Relaxed surfaces of TiMo2P (I-42m)

Miller indices refer to the conventional cell with roughly a = 9.9 Å, c = 4.9 Å. A slab's termination, or an adsorbate's site, needn't be the most stable one. Unless it was free, the lattice is the bulk crystal's, which may come from another functional.

A (110) slab (16 Mo, 8 P and 8 Ti atoms), relaxed in r2SCAN with the first 12 atoms held:
32
Lattice="4.8606 0 0 2.4303 6.9525 0 0 0 27.2455" pbc="T T F"
Mo 1.173 0 11.396
P 2.43 2.026 12.173
P 4.861 4.926 12.173
Ti 4.861 2.457 12.603
Ti 2.43 4.496 12.603
Mo 3.6 0 12.943
Mo 1.17 0 14.302
Ti 2.43 2.457 14.642
Ti 4.861 4.496 14.642
P 4.861 2.026 15.073
P 2.43 4.926 15.073
Mo 3.604 0 15.849
P 2.46 2.033 7.848
Ti 4.921 2.502 7.788
Ti 2.49 4.451 7.788
P 4.89 4.92 7.848
Mo 3.814 0 7.866
Mo 1.262 0 8.798
Mo 1.341 2.745 10.107
Mo 3.772 4.207 10.107
Mo 3.722 1.292 10.154
Mo 6.152 5.661 10.154
Mo 1.291 1.292 17.091
Mo 3.772 2.745 17.139
Mo 6.202 4.207 17.139
Mo 3.722 5.661 17.091
Mo 3.692 0 18.448
Mo 1.384 0 19.38
P 4.89 2.033 19.398
P 2.46 4.92 19.398
Ti 2.49 2.502 19.458
Ti 4.921 4.451 19.458

A (310) slab (32 Mo, 16 P and 16 Ti atoms), relaxed in r2SCAN with the first 24 atoms held:
64
Lattice="4.8606 0 0 2.4303 15.5462 0 0 0 26.529" pbc="T T F"
Mo 6.03 13.688 11.102
Mo 3.687 7.336 11.151
P 4.861 11.531 11.319
Ti 2.43 1.099 11.523
Ti 2.43 11.338 11.897
P 4.861 0.906 12.101
Mo 3.687 5.101 12.269
Mo 3.6 14.296 12.318
P 2.43 8.937 12.616
Mo 1.173 6.777 12.828
Ti 4.861 9.515 12.809
Mo 1.261 3.717 12.961
Mo 3.691 2.501 13.568
Ti 4.861 12.25 13.72
Mo 6.034 14.987 13.701
P 2.43 12.828 13.913
Mo 3.6 7.469 14.211
Mo 1.257 1.118 14.26
P 2.43 5.312 14.428
Ti 2.43 10.426 14.632
Ti 4.861 5.12 15.006
P 4.861 10.234 15.21
Mo 6.03 8.077 15.427
Mo 3.687 14.428 15.378
Mo 3.458 14.337 7.517
P 4.781 9.658 7.622
Mo 3.46 11.765 7.664
Ti 2.342 9.129 7.766
P 4.855 2.282 8.149
Mo 6.112 13.618 8.143
Mo 1.109 4.479 8.463
P 2.298 6.817 8.541
Ti 4.761 7.334 8.468
Ti 2.442 2.056 8.78
Mo 6.085 11.304 9.063
Mo 3.686 4.967 9.321
P 4.833 15.206 9.51
Ti 4.864 0.216 9.588
Mo 3.611 12.954 9.791
Mo 3.726 9.859 9.959
Mo 6.179 8.604 10.433
Ti 4.869 2.913 10.636
Mo 1.205 5.708 10.636
P 2.433 3.469 10.812
P 4.863 2.75 15.717
Mo 3.636 0.51 15.893
Ti 2.438 3.306 15.893
Mo 6.179 13.161 16.096
Mo 3.726 11.906 16.57
Mo 3.611 8.811 16.738
Ti 2.433 6.002 16.941
P 4.833 6.558 17.019
Mo 1.256 1.251 17.208
Mo 6.085 10.46 17.466
Ti 4.872 4.162 17.749
P 7.158 14.948 17.988
Mo 3.539 1.739 18.066
Ti 4.761 14.43 18.061
P 2.425 3.937 18.38
Mo 6.112 8.147 18.386
Ti 2.342 12.636 18.763
Mo 3.46 10 18.865
P 4.781 12.106 18.907
Mo 3.458 7.428 19.012

A (101) slab (24 Mo, 12 P and 12 Ti atoms), relaxed in r2SCAN with the first 18 atoms held:
48
Lattice="7.365 0 0 0.802 7.3212 0 0 0 27.6757" pbc="T T F"
Mo 1.594 0.243 11.611
Ti 3.121 2.798 11.707
Mo 0.386 3.002 12.174
P 5.452 2.134 12.346
P 2.715 5.188 12.346
Mo 5.141 7.264 12.519
Ti 5.046 4.523 12.985
Mo 7.752 5.763 13.081
P 1.913 1.715 13.616
Mo 6.95 0.815 13.865
Mo 3.056 6.686 14.271
Ti 4.244 1.868 14.525
Ti 2.319 4.015 14.525
Mo 6.949 3.574 14.779
Mo 5.798 6.384 15.185
P 4.65 4.169 15.434
Mo 0.792 6.126 15.968
Ti 1.517 1.36 16.065
Ti 4.935 4.162 7.47
P 4.164 6.434 7.848
P 7.272 3.72 8.007
Mo 2.172 4.724 8.195
Mo 5.984 1.574 8.481
Ti 6.549 6.069 8.616
Mo 2.01 7.221 8.842
P 3.635 2.944 9.058
Mo 1.235 2.265 9.581
Mo 3.84 0.666 9.808
Ti 5.885 3.347 10.173
Ti 3.937 5.364 10.161
Mo 1.153 5.08 10.421
Mo 6.57 0.54 10.814
P 6.208 5.674 11.064
Mo 6.24 1.589 16.603
P 3.899 0.761 16.735
P 1.023 3.694 16.702
Mo 3.533 5.936 16.94
Ti 3.395 3.129 17.317
Mo 6.117 4.409 17.408
P 0.605 0.034 18.013
Mo 6.23 6.897 18.291
Mo 1.343 4.984 18.718
Ti 0.515 2.378 18.782
Ti 2.842 0.549 18.992
Mo 5.046 2.34 18.956
Mo 4.144 4.994 19.358
P 2.71 2.988 19.792
Mo 6.458 4.755 19.89

A (210) slab (40 Mo, 20 P and 20 Ti atoms), relaxed in r2SCAN with the first 38 atoms held:
80
Lattice="4.8606 0 0 0 21.9856 0 0 0 28.1555" pbc="T T F"
Mo 1.17 0.884 11.557
Ti 2.43 5.687 11.747
P 0 6.231 12.019
Mo 1.261 12.737 11.987
Ti 2.43 20.432 12.011
Mo 3.604 8.399 12.115
Mo 1.173 15.785 12.288
Ti 0 3.752 12.392
Mo 3.691 11.447 12.417
P 2.43 17.953 12.384
Ti 0 18.497 12.656
Mo 3.6 1.314 12.846
P 2.43 3.48 12.937
Mo 1.257 9.98 12.906
Mo 1.257 7.609 13.696
P 2.43 14.109 13.665
Mo 3.6 16.274 13.755
Ti 0 21.077 13.946
Mo 3.691 6.141 14.185
Ti 0 13.836 14.21
P 2.43 21.621 14.218
Mo 1.173 1.803 14.314
Mo 3.604 9.189 14.486
Mo 1.261 4.852 14.615
P 0 11.357 14.582
Ti 2.43 19.142 14.59
Ti 2.43 11.902 14.855
Mo 1.17 16.704 15.045
Mo 3.687 3.384 15.104
P 0 18.87 15.135
Mo 3.687 1.013 15.895
P 0 7.513 15.864
Mo 1.17 9.679 15.954
Ti 2.43 14.481 16.144
Ti 2.43 7.24 16.408
P 0 15.026 16.417
Mo 1.261 21.531 16.384
Mo 3.604 17.193 16.512
Ti 2.434 18.961 7.548
P 0.008 19.41 7.506
Mo 3.465 21.425 7.897
Ti 0.019 17.045 8.077
P 2.436 16.623 8.273
Mo 1.377 1.152 8.768
Mo 3.789 14.669 8.914
Mo 1.182 20.815 9.257
P 2.423 12.743 9.591
Ti 0.02 12.276 9.675
Mo 1.237 14.972 9.817
Mo 3.688 19.313 9.822
Mo 3.611 0.398 10.042
P 4.812 2.612 10.183
Mo 1.325 17.957 10.208
Ti 2.429 10.419 10.283
Ti 2.403 3.004 10.459
P 4.827 10.015 10.554
Mo 3.706 16.583 10.706
Mo 1.334 8.063 11.1
Mo 3.684 14.159 11.512
P 4.86 20.708 11.486
Mo 1.233 2.614 16.796
Mo 3.328 10.206 16.808
Ti 0.169 12.564 16.833
Ti 0.017 5.319 16.938
Mo 3.723 20.188 16.9
P 2.426 4.866 17.011
Mo 1.238 18.846 17.306
P 2.639 12.452 17.602
Mo 3.77 2.905 17.681
Mo 1.269 16.408 18.055
P 2.452 0.899 18.259
Ti 0.037 0.494 18.522
Mo 3.636 14.882 18.478
Mo 1.266 14.035 18.976
Mo 3.661 17.923 18.989
Ti 2.448 20.62 19.182
P 4.853 20.15 19.318
Mo 1.346 18.139 19.918
P 0.011 15.964 20.345
Ti 2.427 15.738 20.64
